Relaxed crystal structures

Mg2GeO4 (Pnma), relaxed in r2SCAN:
{"group": "Pnma", "cell": {"a": 10.292, "b": 6.024, "c": 4.913}, "sites": [["Mg", "4a", 0, 0, 0], ["Mg", "4c", 0.2757, 0.25, 0.9929], ["Ge", "4c", 0.0947, 0.25, 0.4356], ["O", "4c", 0.0918, 0.25, 0.7883], ["O", "4c", 0.44, 0.25, 0.2292], ["O", "8d", 0.1647, 0.021, 0.2661]]}
